Relaxed point defects in ZnSnP2 (Cm)

Each is one defect in a periodic cell, named by the atoms that it adds and removes. Nearby atoms may have rearranged, and its site needn't be the most stable one. Unless it was free, the lattice is the bulk crystal's, which may come from another functional.

One Zn vacancy (P40Sn20Zn19), relaxed in r2SCAN:
79
Lattice="-0.5037 -8.0106 6.8966 0 -16.0213 0 15.3572 -14.0186 13.7719" pbc="T T T"
P 0.675 -14.019 1.079
P 0.656 -10.015 1.072
P 0.665 -6.012 1.08
P 0.67 -1.994 1.076
Sn -0.193 -18.028 3.441
Sn -0.179 -14.014 3.447
Sn -0.177 -10.011 3.441
Sn -0.195 -6.006 3.444
P 0.545 -20.033 4.801
Zn 2.939 -20.042 4.821
P 0.546 -16.024 4.792
Zn 2.935 -16.021 4.811
P 0.553 -12.006 4.803
Zn 2.947 -11.997 4.823
P 0.537 -8.008 4.799
Zn 2.921 -8.01 4.808
P 3.646 -22.055 5.903
P 3.599 -18.029 5.895
P 3.601 -14.013 5.894
P 3.648 -9.985 5.904
Sn 6.187 -22.058 6.059
Sn 6.19 -9.982 6.062
Sn 6.114 -18.049 6.179
Sn 6.115 -13.992 6.178
P 7.567 -8.008 7.047
P 6.914 -20.072 7.452
P 6.896 -16.021 7.466
P 6.916 -11.97 7.451
Sn 2.681 -22.021 8.234
Sn 2.663 -18.021 8.241
Sn 2.67 -14.019 8.242
Sn 2.677 -10.018 8.233
P 3.484 -24.031 9.54
Zn 5.804 -20.089 9.53
Zn 5.803 -11.951 9.528
P 3.445 -20.03 9.561
P 3.453 -16.022 9.562
Zn 5.83 -16.022 9.582
P 3.444 -12.008 9.561
Zn 5.784 -24.031 9.996
P 6.45 -18.088 10.582
P 6.449 -13.953 10.58
P 6.554 -26.072 10.723
P 6.556 -21.99 10.722
Sn 9.084 -26.047 11.015
Sn 9.086 -22.014 11.016
Sn 8.901 -18.002 11.119
Sn 8.899 -14.038 11.117
P 9.774 -28.047 12.396
P 9.808 -24.031 12.363
P 9.78 -20.013 12.396
Zn 12.139 -28.021 12.518
Zn 12.175 -24.033 12.547
Zn 12.147 -20.039 12.518
Zn 12.58 -16.02 12.648
P 9.037 -16.019 12.817
P 12.93 -26.039 13.523
P 12.931 -22.026 13.52
P 12.932 -29.981 13.552
P 12.938 -18.079 13.553
Zn 15.278 -30.03 13.808
Zn 15.264 -26.042 13.801
Zn 15.266 -22.026 13.799
Zn 15.288 -18.028 13.81
Zn 8.77 -24.032 14.492
Zn 8.8 -28.061 14.584
Zn 8.802 -20.001 14.582
P 9.374 -17.921 15.55
P 9.378 -30.14 15.552
P 9.396 -26.002 15.673
P 9.396 -22.062 15.671
Sn 11.85 -30.042 15.789
Sn 11.911 -26.049 15.781
Sn 11.911 -22.014 15.779
Sn 11.845 -18.019 15.785
P 12.618 -32.044 17.196
P 12.63 -28.043 17.201
P 12.614 -24.031 17.199
P 12.617 -20.017 17.2
